Relaxed surfaces of NiSi (Pm-3m)

Miller indices refer to the conventional cell with roughly a = 2.8 Å. A slab's termination, or an adsorbate's site, needn't be the most stable one. Unless it was free, the lattice is the bulk crystal's, which may come from another functional.

A (221) slab (30 Ni and 30 Si atoms), relaxed in r2SCAN with the first 22 atoms held:
60
Lattice="6.26 0 0 -2.504 7.512 0 0 0 27.9778" pbc="T T F"
Ni 1.252 0.417 11.656
Ni 0 4.173 11.656
Si 1.878 2.713 12.123
Si 0.626 6.469 12.123
Ni 3.756 1.252 12.589
Ni 2.504 5.008 12.589
Si 4.382 3.547 13.056
Si 3.13 7.303 13.056
Ni 0 2.087 13.522
Ni -1.252 5.843 13.522
Si 1.878 0.626 13.989
Si 0.626 4.382 13.989
Ni 2.504 2.921 14.455
Ni 1.252 6.677 14.455
Si 4.382 1.461 14.922
Si 3.13 5.217 14.922
Ni 0 0 15.389
Ni -1.252 3.756 15.389
Si 0.626 2.295 15.855
Si -0.626 6.051 15.855
Ni 2.504 0.835 16.322
Ni 1.252 4.591 16.322
Si -1.201 6.496 7.22
Ni 5.826 0.571 7.387
Si 1.205 7.312 7.744
Si 2.338 3.544 7.826
Si 0.033 2.689 7.887
Ni 0.496 4.966 7.974
Ni 2.87 5.773 8.053
Ni 1.908 1.082 8.187
Ni 4.085 2.222 8.416
Si 4.637 4.499 8.731
Si -2.168 7.38 9.359
Ni 1.361 2.751 9.936
Ni -0.057 6.483 9.88
Si 1.786 5.005 10.059
Si 3.083 1.156 10.257
Si 5.493 2.009 10.308
Ni 3.732 3.44 10.777
Ni 2.434 7.203 10.857
Si 4.377 5.615 11.173
Si 3.135 3.149 16.805
Ni 5.078 1.561 17.121
Ni 3.78 5.324 17.201
Si 0.673 0.096 17.721
Si 2.019 6.755 17.67
Si -0.534 3.759 17.919
Ni -0.109 6.013 18.042
Ni 1.309 2.281 18.098
Si 3.42 1.384 18.619
Si 2.875 4.265 19.247
Ni 3.427 6.542 19.561
Ni 1.848 0.17 19.791
Ni 4.642 2.991 19.924
Ni 0.756 3.798 20.004
Si 1.219 6.075 20.091
Si 0.047 1.452 20.234
Si -1.086 5.22 20.152
Ni 4.19 0.681 20.59
Si 2.453 2.268 20.758

A (221) slab (15 Ni and 15 Si atoms), relaxed in r2SCAN with the first 12 atoms held:
30
Lattice="3.9592 0 0 1.9796 5.9388 0 0 0 27.5112" pbc="T T F"
Ni 1.98 0.66 11.189
Si 3.959 1.98 11.656
Ni 1.98 3.299 12.123
Si 3.959 4.619 12.589
Ni 0 0 13.056
Si 1.98 1.32 13.522
Ni 3.959 2.639 13.989
Si 1.98 3.959 14.455
Ni 3.959 5.279 14.922
Si 3.959 0.66 15.389
Ni 1.98 1.98 15.855
Si 3.959 3.299 16.322
Si 3.953 0.113 7.24
Si 3.953 2.515 7.316
Ni 1.972 3.772 7.578
Ni 1.974 1.297 7.804
Si 3.951 4.939 8.237
Ni 3.957 1.385 9.481
Si 1.979 2.639 9.715
Ni 3.96 3.962 10.341
Si 1.98 5.268 10.628
Ni 1.98 4.618 16.729
Si 3.96 5.903 17.253
Ni 3.959 1.281 17.609
Si 1.979 2.708 18.085
Ni 3.958 4.157 18.757
Ni 1.979 0.765 19.372
Si 1.979 5.392 19.501
Si 3.959 1.991 20.014
Ni 1.979 3.179 20.181

A (100) slab (12 Ni and 12 Si atoms), relaxed in r2SCAN:
24
Lattice="2.7996 0 0 0 5.5991 0 0 0 30.7773" pbc="T T F"
Ni 2.796 1.062 7.806
Si 1.396 2.735 7.99
Si 1.396 4.987 7.987
Ni 2.796 2.517 9.985
Ni 2.796 5.201 9.985
Si 1.396 1.059 11.148
Si 1.396 3.859 11.237
Ni 2.796 2.43 12.63
Ni 2.796 5.286 12.63
Si 1.396 1.058 13.992
Si 1.396 3.857 13.973
Ni 2.796 2.456 15.386
Ni 2.796 5.256 15.386
Si 1.396 1.056 16.798
Si 1.396 3.855 16.779
Ni 2.796 2.482 18.141
Ni 2.796 5.227 18.141
Si 1.396 1.054 19.534
Si 1.396 3.854 19.623
Ni 2.796 2.396 20.786
Ni 2.796 5.311 20.786
Si 1.396 2.178 22.781
Si 1.396 5.525 22.784
Ni 2.796 3.851 22.965

A (110) slab (8 Ni and 8 Si atoms), relaxed in r2SCAN:
16
Lattice="2.7996 0 0 0 3.9592 0 0 0 27.8371" pbc="T T F"
Si 1.4 1.98 6.924
Ni 0 0 7.118
Si 1.4 0 8.951
Ni 0 1.98 9.042
Ni 0 0 10.958
Si 1.4 1.98 10.959
Si 1.4 0 12.913
Ni 0 1.98 12.956
Ni 0 0 14.881
Si 1.4 1.98 14.924
Si 1.4 0 16.879
Ni 0 1.98 16.88
Ni 0 0 18.796
Si 1.4 1.98 18.886
Ni 0 1.98 20.719
Si 1.4 0 20.913

A (111) slab (20 Ni and 20 Si atoms), relaxed in r2SCAN with the first 18 atoms held:
40
Lattice="3.9592 0 0 0 6.8575 0 0 0 30.1432" pbc="T T F"
Ni 0 0 11.839
Ni 1.98 3.429 11.839
Si 0 2.286 12.647
Si 1.98 5.715 12.647
Ni 1.98 1.143 13.455
Ni 0 4.572 13.455
Si 0 0 14.263
Si 1.98 3.429 14.263
Ni 0 2.286 15.072
Ni 1.98 5.715 15.072
Si 1.98 1.143 15.88
Si 0 4.572 15.88
Ni 0 0 16.688
Ni 1.98 3.429 16.688
Si 0 2.286 17.496
Si 1.98 5.715 17.496
Ni 1.98 1.143 18.304
Ni 0 4.572 18.304
Si 1.98 0.179 7.273
Ni 0 5.608 7.519
Ni 0 1.148 7.653
Si 0 3.337 7.888
Si 1.98 4.704 8.349
Ni 1.98 2.349 8.58
Si 0 6.733 9.502
Ni 0 2.28 10.246
Ni 1.98 5.757 10.413
Si 1.98 1.235 10.712
Si 0 4.505 10.98
Si 1.98 3.496 19.163
Si 0 6.765 19.431
Ni 0 2.243 19.73
Ni 1.98 5.72 19.897
Si 1.98 1.268 20.641
Ni 0 5.652 21.563
Si 0 3.297 21.794
Si 1.98 4.663 22.256
Ni 1.98 6.853 22.49
Ni 1.98 2.393 22.624
Si 0 0.964 22.87
